Relaxed structures: Fd-3m Ti2C(111) on Pbcn W2C(010)

3 cells of Ti2C(111) on 4 of W2C(010), with [11-2] along [001]; the film is strained by +3.0% and −1.5% in the plane and −0.3% along its normal. The learned potential PET-MAD placed the film on the substrate, for up to three pairs of terminations. DFT then relaxed up to 6 Å on each side of the interface, with the rest of the substrate held and the rest of the film rigid, and the same atoms of each slab alone.

The interface (68 C, 72 Ti and 64 W atoms), relaxed in r2SCAN+rVV10:
204
Lattice="0 10.3883 0 -9.4096 -5.1941 0 0 0 40.32" pbc="T T F"
C -7.061 1.294 7.171
C -2.356 1.294 7.171
C -7.061 6.488 7.171
C -2.356 6.488 7.171
W -5.804 -2.336 7.512
W -8.311 -0.276 7.514
W -3.607 -0.276 7.514
W -5.804 2.858 7.512
W -1.1 2.858 7.512
W -8.311 4.918 7.514
W -3.607 4.918 7.514
W -1.1 8.052 7.512
W -8.322 -3.007 8.736
C -7.056 -1.304 8.743
W -5.789 0.4 8.735
W -1.085 0.4 8.735
W -8.322 2.187 8.736
W -3.617 2.187 8.736
C -7.056 3.89 8.743
C -2.351 3.89 8.743
W -5.789 5.594 8.735
W -1.085 5.594 8.735
W -3.617 7.382 8.736
C -2.351 9.085 8.743
W -5.922 -2.159 10.33
W -8.194 -0.447 10.327
W -3.489 -0.447 10.327
C -4.705 1.295 10.325
C 0 1.295 10.325
W -5.922 3.035 10.33
W -1.218 3.035 10.33
W -8.194 4.747 10.327
W -3.489 4.747 10.327
C -4.705 6.489 10.325
C 0 6.489 10.325
W -1.218 8.229 10.33
W -8.195 -3.028 11.805
C -4.705 -1.301 11.801
W -5.921 0.425 11.805
W -1.216 0.425 11.805
W -8.195 2.166 11.805
W -3.49 2.166 11.805
C -4.705 3.893 11.801
C 0 3.893 11.801
W -5.921 5.619 11.805
W -1.216 5.619 11.805
W -3.49 7.36 11.805
C 0 9.087 11.801
W -5.854 -2.162 13.345
W -5.849 3.028 13.343
C -7.073 -3.889 13.358
W -8.283 -0.431 13.355
W -3.563 -0.439 13.361
C -7.07 1.302 13.356
C -2.338 1.294 13.36
W -1.129 3.032 13.377
W -8.282 4.762 13.353
W -3.563 4.751 13.362
C -2.341 6.486 13.361
W -1.126 8.223 13.374
W -8.308 -3.001 14.797
W -5.841 0.406 14.781
W -1.117 0.435 14.835
W -8.305 2.183 14.797
W -3.565 2.172 14.792
W -5.836 5.6 14.775
W -1.125 5.627 14.84
W -3.564 7.373 14.789
C -7.084 -1.284 14.866
C -7.083 3.903 14.855
C -2.319 3.877 14.888
C -2.324 9.081 14.873
C -4.699 6.471 16.338
C -9.387 -3.865 16.414
W -5.902 -2.182 16.38
W -3.494 -0.461 16.398
C -4.74 1.249 16.352
C -9.39 1.324 16.415
W -5.905 3.009 16.369
W -3.507 4.736 16.395
W -8.207 -0.446 16.477
W -1.188 3.082 16.527
W -8.213 4.746 16.454
W -1.184 8.273 16.479
W -8.066 2.251 17.646
W -5.941 5.52 17.639
W -8.059 -2.95 17.652
W -5.93 0.316 17.716
W -1.276 0.394 17.699
W -3.497 2.185 17.652
W -1.289 5.61 17.705
W -3.486 7.402 17.693
C -4.76 -1.375 17.998
C -4.762 3.82 17.997
C -9.339 -1.255 18.299
C -9.314 3.949 18.264
Ti -7.768 -0.304 19.61
Ti -5.744 2.46 19.607
Ti -5.774 -2.772 19.727
Ti -3.917 -0.34 19.679
Ti -7.59 4.919 19.67
Ti -4.197 4.934 19.728
Ti -9.031 -2.818 20.009
Ti -9.058 2.367 20.017
Ti -1.058 -0.333 20.13
Ti -2.553 2.275 20.082
Ti -1.058 4.856 20.116
Ti -2.599 7.374 20.159
C -5.842 5.814 20.906
C -7.368 -1.933 20.983
C -7.365 3.202 20.983
C -4.237 3.209 21.046
C -4.241 -1.966 21.054
C -8.926 0.599 21.168
C -2.66 0.572 21.197
C -1.077 3.18 21.259
C -1.121 8.361 21.251
Ti -5.837 4.096 22.037
Ti -7.251 -3.659 22.202
Ti -5.812 -1.155 22.161
Ti -4.409 6.709 22.239
Ti -2.728 -1.159 22.307
Ti -8.87 -1.145 22.302
Ti -7.455 1.544 22.281
Ti -4.154 1.538 22.317
Ti -8.894 4.052 22.303
Ti -2.719 4.051 22.293
Ti -0.958 6.692 22.428
Ti -1.217 1.505 22.451
C -5.825 -2.775 23.518
C -8.888 2.41 23.582
C -2.717 2.418 23.587
Ti -7.271 -1.906 24.821
Ti -4.344 -1.917 24.825
Ti -8.955 0.77 24.847
Ti -2.682 0.77 24.847
Ti -7.48 3.277 24.825
Ti -4.134 3.288 24.821
Ti -1.207 3.277 24.825
Ti -5.818 5.964 24.847
Ti -0.998 8.482 24.821
Ti -8.946 -4.451 24.89
Ti -5.81 0.743 24.89
Ti -2.673 5.938 24.89
C -7.378 -3.612 26.04
C -5.811 -1.017 26.039
C -7.38 1.579 26.038
C -4.242 1.582 26.04
C -1.107 1.579 26.038
C -8.948 4.178 26.039
C -2.675 4.178 26.039
C -4.244 6.773 26.038
C -1.105 6.776 26.04
Ti -8.94 -2.8 27.232
Ti -5.811 -2.775 27.189
Ti -8.947 2.419 27.189
Ti -5.804 2.395 27.232
Ti -2.674 2.419 27.189
Ti -2.667 7.589 27.232
Ti -7.273 -0.117 27.256
Ti -4.354 -0.126 27.254
Ti -1 -0.117 27.256
Ti -7.49 5.068 27.254
Ti -4.137 5.077 27.256
Ti -1.217 5.068 27.254
C -8.946 -4.442 28.499
C -5.809 0.752 28.499
C -2.673 5.947 28.499
Ti -7.487 -3.541 29.73
Ti -7.273 1.655 29.727
Ti -4.351 1.653 29.73
Ti -1 1.655 29.727
Ti -4.137 6.849 29.727
Ti -1.214 6.847 29.73
Ti -8.95 -0.88 29.754
Ti -5.814 -0.876 29.793
Ti -2.677 -0.88 29.754
Ti -8.95 4.318 29.793
Ti -5.814 4.314 29.754
Ti -2.677 4.318 29.793
C -8.948 -2.628 30.94
C -7.388 -0.034 30.947
C -4.24 -0.037 30.95
C -1.115 -0.034 30.947
C -5.812 2.566 30.94
C -7.376 5.157 30.95
C -4.251 5.16 30.947
C -1.103 5.157 30.95
C -2.675 7.761 30.94
Ti -8.954 -4.373 32.055
Ti -8.95 0.76 32.141
Ti -5.817 0.821 32.055
Ti -2.677 0.76 32.141
Ti -5.813 5.954 32.141
Ti -2.68 6.015 32.055
Ti -7.521 -1.698 32.178
Ti -4.104 -1.7 32.179
Ti -7.24 3.494 32.179
Ti -4.385 3.496 32.178
Ti -0.967 3.494 32.179
Ti -1.248 8.69 32.178
C -8.947 -0.869 33.242
C -2.674 -0.869 33.242
C -5.811 4.325 33.242

The strained slab of Fd-3m Ti2C(111) alone (36 C and 72 Ti atoms), relaxed in r2SCAN+rVV10:
108
Lattice="0 10.3883 0 -9.4096 -5.1941 0 0 0 26.88" pbc="T T F"
Ti -7.55 -0.304 6.725
Ti -4.115 -0.302 6.732
Ti -1.277 -0.304 6.725
Ti -7.252 4.892 6.732
Ti -4.414 4.89 6.725
Ti -0.979 4.892 6.732
Ti -8.97 -2.813 6.81
Ti -5.83 -2.829 6.817
Ti -8.966 2.365 6.817
Ti -5.833 2.381 6.81
Ti -2.693 2.365 6.817
Ti -2.696 7.575 6.81
C -7.4 -1.97 7.926
C -4.261 -1.973 7.926
C -8.966 0.62 7.944
C -2.693 0.62 7.944
C -7.397 3.221 7.926
C -4.264 3.224 7.926
C -1.124 3.221 7.926
C -5.83 5.815 7.944
C -1.127 8.418 7.926
Ti -8.967 -1.127 9.099
Ti -5.829 -1.134 9.097
Ti -2.694 -1.127 9.099
Ti -8.966 4.061 9.097
Ti -5.831 4.067 9.099
Ti -2.692 4.061 9.097
Ti -7.284 -3.651 9.166
Ti -7.515 1.541 9.165
Ti -4.147 1.543 9.166
Ti -1.242 1.541 9.165
Ti -4.378 6.735 9.165
Ti -1.011 6.737 9.166
C -5.83 -2.761 10.411
C -8.966 2.433 10.411
C -2.693 2.433 10.411
Ti -8.966 -4.432 11.732
Ti -7.291 -1.888 11.663
Ti -4.364 -1.899 11.666
Ti -8.975 0.788 11.688
Ti -5.83 0.762 11.732
Ti -2.701 0.788 11.688
Ti -7.5 3.296 11.666
Ti -4.154 3.306 11.663
Ti -1.227 3.296 11.666
Ti -5.838 5.982 11.688
Ti -2.693 5.956 11.732
Ti -1.018 8.5 11.663
C -7.398 -3.594 12.882
C -5.831 -0.998 12.881
C -7.4 1.598 12.88
C -4.261 1.601 12.882
C -1.127 1.598 12.88
C -8.967 4.196 12.881
C -2.694 4.196 12.881
C -4.263 6.792 12.88
C -1.125 6.795 12.882
Ti -5.83 -2.757 14.03
Ti -8.967 2.437 14.03
Ti -2.694 2.437 14.03
Ti -8.96 -2.781 14.074
Ti -7.293 -0.099 14.098
Ti -4.373 -0.108 14.096
Ti -1.02 -0.098 14.098
Ti -5.824 2.413 14.074
Ti -7.51 5.086 14.096
Ti -4.157 5.096 14.098
Ti -1.237 5.087 14.096
Ti -2.687 7.607 14.074
C -8.966 -4.423 15.341
C -5.829 0.771 15.341
C -2.693 5.965 15.341
Ti -7.507 -3.523 16.572
Ti -8.97 -0.861 16.596
Ti -5.833 -0.858 16.635
Ti -2.697 -0.861 16.596
Ti -7.293 1.673 16.569
Ti -4.37 1.671 16.572
Ti -1.02 1.673 16.569
Ti -8.97 4.336 16.635
Ti -5.833 4.333 16.596
Ti -2.697 4.336 16.635
Ti -4.156 6.867 16.569
Ti -1.234 6.865 16.572
C -8.968 -2.609 17.782
C -7.407 -0.016 17.788
C -4.26 -0.019 17.792
C -1.134 -0.016 17.788
C -5.831 2.585 17.782
C -7.396 5.175 17.792
C -4.271 5.178 17.788
C -1.123 5.176 17.792
C -2.695 7.779 17.782
Ti -8.973 -4.355 18.897
Ti -5.837 0.839 18.897
Ti -2.7 6.033 18.897
Ti -7.541 -1.68 19.02
Ti -4.124 -1.682 19.021
Ti -8.97 0.779 18.983
Ti -2.697 0.779 18.983
Ti -7.26 3.512 19.021
Ti -4.404 3.514 19.02
Ti -0.987 3.512 19.021
Ti -5.833 5.973 18.983
Ti -1.268 8.708 19.02
C -8.967 -0.851 20.084
C -2.694 -0.851 20.084
C -5.831 4.343 20.084

The interface (68 C, 72 Ti and 64 W atoms), relaxed in r2SCAN+rVV10:
204
Lattice="0 10.3883 0 -9.4096 -5.1941 0 0 0 40.32" pbc="T T F"
C -7.062 -1.299 7.144
C -2.357 -1.299 7.144
C -7.062 3.896 7.144
C -2.357 3.895 7.144
W -8.04 -3.002 7.433
W -6.066 0.396 7.43
W -1.361 0.396 7.43
W -8.04 2.192 7.433
W -3.335 2.192 7.433
W -6.066 5.59 7.43
W -1.361 5.59 7.43
W -3.335 7.387 7.433
W -5.897 -2.185 8.778
W -8.216 -0.419 8.779
W -3.511 -0.419 8.779
C -4.706 1.294 8.771
C -0.001 1.294 8.771
W -5.897 3.009 8.778
W -1.192 3.009 8.778
W -8.216 4.775 8.779
W -3.511 4.775 8.779
C -4.706 6.488 8.771
C -0.001 6.488 8.771
W -1.192 8.204 8.778
W -8.207 -3.027 10.297
C -4.705 -1.302 10.287
W -5.91 0.425 10.3
W -1.205 0.425 10.3
W -8.207 2.167 10.297
W -3.502 2.167 10.297
C -4.705 3.893 10.287
C 0 3.893 10.287
W -5.91 5.62 10.3
W -1.205 5.62 10.3
W -3.502 7.361 10.297
C 0 9.087 10.287
C -7.057 -3.896 11.837
W -5.844 -2.174 11.811
W -8.271 -0.424 11.813
W -3.566 -0.424 11.813
C -7.057 1.298 11.837
C -2.352 1.298 11.837
W -5.844 3.02 11.811
W -1.139 3.02 11.811
W -8.271 4.77 11.813
W -3.566 4.77 11.813
C -2.352 6.493 11.837
W -1.139 8.214 11.811
W -8.259 -3.031 13.33
C -7.078 -1.299 13.29
W -5.871 0.416 13.322
W -1.148 0.434 13.34
W -8.248 2.161 13.341
W -3.553 2.182 13.311
C -7.074 3.895 13.293
C -2.329 3.894 13.287
W -5.867 5.607 13.316
W -1.142 5.633 13.339
W -3.553 7.373 13.31
C -2.33 9.083 13.284
W -5.923 -2.201 14.822
W -3.518 -0.403 14.768
C -4.731 1.296 14.844
W -5.922 2.999 14.837
W -1.174 3.003 14.835
W -3.496 4.795 14.794
C -4.723 6.483 14.837
W -1.166 8.192 14.825
C -9.371 -3.892 14.894
W -8.21 -0.426 14.883
C -9.366 1.294 14.902
W -8.217 4.773 14.868
C -4.706 -1.291 16.23
W -3.514 2.182 16.32
C -4.683 3.913 16.258
W -3.517 7.365 16.327
C -9.406 -1.311 16.384
W -5.891 0.446 16.44
W -1.157 0.435 16.4
C -9.386 3.883 16.369
W -5.891 5.623 16.405
W -1.175 5.616 16.385
W -8.276 -3.108 16.567
W -8.251 2.079 16.561
W -3.457 -0.426 17.636
W -5.905 -2.201 17.662
W -5.885 2.992 17.692
W -3.482 4.845 17.695
W -1.357 8.253 17.701
W -8.05 -0.538 17.807
W -1.356 3.039 17.751
W -8.014 4.635 17.788
C -2.502 1.369 17.986
C -2.442 6.566 18.017
C -7 6.453 18.196
C -6.94 1.24 18.296
Ti -5.198 0.314 19.634
Ti -5.532 5.454 19.579
Ti -1.704 5.483 19.738
Ti -3.544 8.065 19.715
Ti -2.001 0.337 19.779
Ti -3.564 2.968 19.791
Ti -6.768 -2.23 20.075
Ti -6.782 2.934 20.082
Ti -0.305 3.069 20.115
Ti -8.319 5.675 20.124
Ti -0.351 8.264 20.099
Ti -8.162 0.478 20.167
C -5.118 -1.363 21.022
C -3.584 1.231 20.969
C -5.15 3.865 21.053
C -1.994 3.856 21.089
C -0.437 6.467 21.144
C -2.027 9.022 21.076
C -6.657 6.425 21.206
C -8.219 -1.25 21.293
C -8.252 3.932 21.276
Ti -3.586 -0.504 22.092
Ti -3.567 4.679 22.172
Ti -6.606 -0.482 22.323
Ti -5.003 2.157 22.254
Ti -2.127 2.165 22.27
Ti -6.646 4.711 22.296
Ti -0.462 4.75 22.326
Ti -5.197 7.372 22.316
Ti -1.904 7.362 22.333
Ti -8.125 -3.001 22.409
Ti -8.396 2.191 22.419
Ti -0.474 9.904 22.352
C -3.568 3.059 23.543
C -6.643 -2.133 23.604
C -0.467 8.259 23.612
Ti -8.155 -1.259 24.846
Ti -5.228 -1.27 24.85
Ti -8.365 3.925 24.85
Ti -5.019 3.935 24.846
Ti -2.092 3.925 24.85
Ti -1.882 9.129 24.846
Ti -6.694 1.391 24.915
Ti -3.566 1.417 24.872
Ti -0.421 1.391 24.915
Ti -6.703 6.611 24.872
Ti -3.558 6.585 24.915
Ti -0.43 6.611 24.872
C -8.263 -2.965 26.065
C -6.696 -0.369 26.064
C -8.265 2.227 26.064
C -5.126 2.229 26.065
C -1.992 2.227 26.064
C -3.559 4.825 26.064
C -5.128 7.421 26.064
C -1.99 7.424 26.065
C -0.423 10.019 26.064
Ti -6.695 -2.128 27.214
Ti -3.559 3.066 27.214
Ti -0.422 8.26 27.214
Ti -8.158 0.53 27.281
Ti -5.238 0.521 27.28
Ti -1.885 0.53 27.281
Ti -6.688 3.042 27.257
Ti -0.415 3.042 27.257
Ti -8.375 5.715 27.28
Ti -5.021 5.724 27.281
Ti -2.102 5.715 27.28
Ti -3.552 8.236 27.257
C -6.694 1.4 28.524
C -0.421 1.4 28.524
C -3.557 6.594 28.524
Ti -8.372 -2.894 29.755
Ti -6.698 -0.229 29.818
Ti -3.562 -0.232 29.779
Ti -0.425 -0.229 29.818
Ti -8.158 2.302 29.752
Ti -5.235 2.3 29.755
Ti -1.885 2.302 29.752
Ti -6.698 4.962 29.779
Ti -3.561 4.965 29.818
Ti -0.425 4.962 29.779
Ti -5.021 7.496 29.752
Ti -2.099 7.494 29.755
C -8.272 0.613 30.972
C -5.124 0.61 30.975
C -1.999 0.613 30.972
C -6.696 3.214 30.965
C -0.423 3.214 30.965
C -8.261 5.804 30.975
C -5.136 5.807 30.972
C -1.988 5.804 30.975
C -3.56 8.408 30.965
Ti -6.702 1.468 32.08
Ti -0.429 1.468 32.08
Ti -3.565 6.662 32.08
Ti -8.406 -1.051 32.204
Ti -4.988 -1.053 32.205
Ti -2.133 -1.051 32.204
Ti -3.561 1.408 32.166
Ti -8.125 4.141 32.205
Ti -5.269 4.143 32.204
Ti -1.852 4.141 32.205
Ti -6.698 6.602 32.166
Ti -0.425 6.602 32.166
C -3.559 -0.222 33.267
C -6.695 4.973 33.267
C -0.422 4.973 33.267

The interface (68 C, 72 Ti and 64 W atoms), relaxed in r2SCAN+rVV10:
204
Lattice="0 10.3883 0 -9.4096 -5.1941 0 0 0 38.4" pbc="T T F"
C -7.061 1.294 6.635
C -2.356 1.294 6.635
C -7.061 6.488 6.635
C -2.356 6.488 6.635
W -5.804 -2.336 6.976
W -8.311 -0.276 6.978
W -3.607 -0.276 6.978
W -5.804 2.858 6.976
W -1.1 2.858 6.976
W -8.311 4.918 6.978
W -3.607 4.918 6.978
W -1.1 8.052 6.976
W -8.322 -3.007 8.199
C -7.056 -1.304 8.207
W -5.789 0.4 8.198
W -1.085 0.4 8.198
W -8.322 2.187 8.199
W -3.617 2.187 8.199
C -7.056 3.89 8.207
C -2.351 3.89 8.207
W -5.789 5.594 8.198
W -1.085 5.594 8.198
W -3.617 7.382 8.199
C -2.351 9.085 8.207
W -5.922 -2.159 9.794
W -8.194 -0.447 9.791
W -3.489 -0.447 9.791
C -4.705 1.295 9.789
C 0 1.295 9.789
W -5.922 3.035 9.794
W -1.218 3.035 9.794
W -8.194 4.747 9.791
W -3.489 4.747 9.791
C -4.705 6.489 9.789
C 0 6.489 9.789
W -1.218 8.229 9.794
W -8.195 -3.028 11.269
C -4.705 -1.301 11.265
W -5.921 0.425 11.269
W -1.216 0.425 11.269
W -8.195 2.166 11.269
W -3.49 2.166 11.269
C -4.705 3.893 11.265
C 0 3.893 11.265
W -5.921 5.619 11.269
W -1.216 5.619 11.269
W -3.49 7.36 11.269
C 0 9.087 11.265
W -5.835 -2.168 12.82
W -8.283 -0.431 12.827
W -3.559 -0.437 12.808
C -7.063 1.298 12.812
C -2.358 1.314 12.82
W -5.835 3.024 12.821
W -1.137 3.043 12.85
W -8.266 4.752 12.813
W -3.561 4.751 12.826
C -7.048 6.483 12.822
C -2.353 6.483 12.827
W -1.133 8.206 12.822
W -5.817 0.421 14.244
W -8.272 -3.021 14.269
C -7.035 -1.304 14.296
W -1.132 0.423 14.252
W -8.264 2.152 14.297
W -3.56 2.197 14.299
C -7.044 3.875 14.315
W -5.815 5.605 14.267
W -1.16 5.616 14.324
W -3.601 7.355 14.25
C -2.353 9.073 14.288
C -2.414 3.946 14.393
C -9.402 -3.888 15.821
W -8.2 -0.425 15.793
W -3.489 -0.444 15.828
C -4.665 1.305 15.82
W -1.196 3.039 15.846
W -8.176 4.776 15.815
W -1.201 8.181 15.838
W -5.934 -2.188 15.874
C -9.357 1.309 15.937
W -5.88 3.023 15.888
C -4.755 6.441 15.881
W -3.521 4.702 16.125
W -5.885 0.288 17.113
W -3.465 7.501 17.091
W -8.226 -2.931 17.248
W -1.217 0.345 17.154
W -5.966 5.47 17.235
W -1.211 5.489 17.226
W -3.471 2.107 17.297
W -8.143 2.322 17.288
C -0.028 9.077 17.371
C -9.359 -1.259 17.475
C -4.788 -1.382 17.599
C -4.915 3.648 17.745
C -3.165 5.852 18.188
C -7.056 0.922 18.54
C -0.048 1.108 18.607
Ti -3.47 -0.786 19.405
Ti -3.49 4.3 19.433
Ti -5.191 1.764 19.543
Ti -4.866 6.901 19.482
Ti -0.141 9.595 19.504
Ti -6.574 -0.789 19.643
Ti -1.711 1.722 19.634
Ti -1.886 6.824 19.561
Ti -6.504 4.305 19.698
Ti -0.187 4.296 19.689
Ti -8.072 -3.504 19.865
Ti -8.172 1.706 19.93
C -4.969 0.032 20.728
C -1.813 -0.024 20.729
C -3.402 7.784 20.691
C -1.854 5.134 20.782
C -4.947 5.181 20.769
C -6.542 2.58 20.913
C -0.251 2.575 20.926
C -8.089 5.129 20.893
C -8.094 -0.066 20.95
Ti -4.85 -1.697 21.927
Ti -3.39 0.782 21.915
Ti -3.4 6.026 21.873
Ti -1.949 8.678 21.922
Ti -6.487 0.816 22.025
Ti -0.288 0.789 22.011
Ti -5.04 3.49 22.041
Ti -6.473 5.986 22.029
Ti -8.208 -1.726 22.135
Ti -7.974 3.486 22.118
Ti -1.742 3.481 22.051
Ti -0.303 5.961 22.053
C -3.393 -0.855 23.24
C -0.286 4.337 23.312
C -6.499 4.354 23.306
Ti -8.201 0.012 24.549
Ti -4.855 0.023 24.545
Ti -1.928 0.013 24.549
Ti -7.991 5.217 24.545
Ti -5.064 5.207 24.549
Ti -1.718 5.217 24.545
Ti -6.53 -2.521 24.615
Ti -6.538 2.699 24.571
Ti -3.393 2.673 24.615
Ti -0.265 2.699 24.571
Ti -3.402 7.893 24.571
Ti -0.257 7.867 24.615
C -8.1 -1.685 25.763
C -4.962 -1.683 25.765
C -3.395 0.913 25.763
C -8.098 3.512 25.765
C -4.964 3.509 25.763
C -1.825 3.512 25.765
C -6.531 6.107 25.763
C -0.258 6.107 25.763
C -1.827 8.703 25.763
Ti -3.394 -0.846 26.913
Ti -6.531 4.348 26.913
Ti -0.258 4.348 26.913
Ti -7.994 -3.382 26.98
Ti -6.524 -0.87 26.957
Ti -8.21 1.803 26.979
Ti -4.857 1.813 26.98
Ti -1.937 1.803 26.979
Ti -3.388 4.324 26.957
Ti -5.074 6.997 26.979
Ti -1.72 7.007 26.98
Ti -0.251 9.518 26.957
C -6.529 -2.509 28.222
C -3.393 2.686 28.222
C -0.256 7.88 28.222
Ti -7.98 -1.586 29.447
Ti -5.079 -1.589 29.449
Ti -8.216 3.605 29.449
Ti -4.843 3.608 29.447
Ti -1.943 3.605 29.449
Ti -1.707 8.802 29.447
Ti -6.531 1.086 29.501
Ti -3.393 1.068 29.538
Ti -0.258 1.086 29.501
Ti -6.529 6.262 29.538
Ti -3.395 6.28 29.501
Ti -0.256 6.262 29.538
C -8.097 -3.272 30.688
C -6.529 -0.67 30.67
C -8.102 1.921 30.689
C -4.96 1.922 30.688
C -1.829 1.921 30.689
C -3.392 4.524 30.67
C -4.966 7.115 30.689
C -1.824 7.116 30.688
C -0.256 9.718 30.67
Ti -6.533 -2.415 31.801
Ti -6.531 2.816 31.764
Ti -3.397 2.78 31.801
Ti -0.258 2.816 31.764
Ti -3.394 8.01 31.764
Ti -0.26 7.974 31.801
Ti -7.982 0.231 31.853
Ti -5.078 0.235 31.851
Ti -1.71 0.231 31.853
Ti -8.215 5.429 31.851
Ti -4.846 5.425 31.853
Ti -1.942 5.429 31.851

The strained slab of Fd-3m Ti2C(111) alone (36 C and 72 Ti atoms), relaxed in r2SCAN+rVV10:
108
Lattice="0 10.3883 0 -9.4096 -5.1941 0 0 0 26.88" pbc="T T F"
C -6.498 0.775 6.772
C -0.225 0.775 6.772
C -3.361 5.969 6.772
Ti -8.202 -3.58 7.832
Ti -7.936 1.612 7.833
Ti -5.066 1.614 7.832
Ti -1.663 1.612 7.833
Ti -4.799 6.806 7.833
Ti -1.929 6.808 7.832
Ti -6.501 -0.853 7.874
Ti -3.369 -0.913 7.928
Ti -6.506 4.281 7.928
Ti -3.364 4.341 7.874
Ti -0.233 4.281 7.928
Ti -0.228 9.535 7.874
C -8.073 -0.062 9.051
C -4.932 -0.057 9.058
C -1.8 -0.061 9.052
C -6.501 2.538 9.06
C -0.228 2.538 9.06
C -8.069 5.137 9.058
C -4.937 5.133 9.051
C -1.796 5.137 9.058
C -3.364 7.732 9.06
Ti -3.362 0.771 10.232
Ti -6.498 5.965 10.232
Ti -0.225 5.965 10.232
Ti -8.181 -1.745 10.288
Ti -4.824 -1.745 10.287
Ti -6.505 0.791 10.262
Ti -0.232 0.791 10.262
Ti -7.961 3.449 10.287
Ti -5.044 3.449 10.288
Ti -1.688 3.449 10.287
Ti -3.368 5.985 10.262
Ti -1.908 8.643 10.288
C -3.368 -0.86 11.523
C -6.504 4.334 11.523
C -0.231 4.334 11.523
Ti -6.504 -2.531 12.849
Ti -8.175 0.003 12.783
Ti -4.829 0.013 12.78
Ti -1.902 0.003 12.783
Ti -6.513 2.689 12.805
Ti -3.368 2.663 12.849
Ti -0.24 2.689 12.805
Ti -7.966 5.207 12.78
Ti -5.039 5.197 12.783
Ti -1.693 5.207 12.78
Ti -3.376 7.883 12.805
Ti -0.231 7.857 12.849
C -8.075 -1.695 13.997
C -4.936 -1.692 13.999
C -3.369 0.903 13.998
C -8.073 3.502 13.999
C -4.938 3.499 13.997
C -1.8 3.502 13.999
C -6.506 6.097 13.998
C -0.233 6.097 13.998
C -1.802 8.693 13.997
Ti -3.369 -0.856 15.147
Ti -6.505 4.338 15.147
Ti -0.232 4.338 15.147
Ti -7.968 -3.392 15.215
Ti -6.499 -0.88 15.191
Ti -8.185 1.793 15.213
Ti -4.832 1.803 15.215
Ti -1.912 1.793 15.213
Ti -3.362 4.314 15.191
Ti -5.048 6.988 15.213
Ti -1.695 6.997 15.215
Ti -0.226 9.508 15.191
C -6.503 -2.518 16.456
C -3.367 2.676 16.456
C -0.23 7.87 16.456
Ti -7.954 -1.596 17.682
Ti -5.054 -1.599 17.683
Ti -6.506 1.076 17.736
Ti -0.233 1.076 17.736
Ti -8.19 3.595 17.683
Ti -4.818 3.598 17.682
Ti -1.917 3.595 17.683
Ti -3.369 6.271 17.736
Ti -1.681 8.792 17.682
Ti -3.367 1.058 17.772
Ti -6.504 6.252 17.772
Ti -0.231 6.252 17.772
C -8.071 -3.282 18.922
C -6.503 -0.68 18.904
C -8.077 1.911 18.924
C -4.935 1.912 18.922
C -1.804 1.911 18.924
C -3.366 4.514 18.904
C -4.94 7.105 18.924
C -1.798 7.106 18.922
C -0.23 9.708 18.904
Ti -6.508 -2.425 20.036
Ti -6.505 2.806 19.998
Ti -3.371 2.77 20.036
Ti -0.232 2.806 19.998
Ti -3.369 8 19.998
Ti -0.234 7.964 20.036
Ti -7.957 0.221 20.087
Ti -5.052 0.225 20.085
Ti -1.684 0.221 20.087
Ti -8.189 5.419 20.085
Ti -4.82 5.415 20.087
Ti -1.916 5.419 20.085
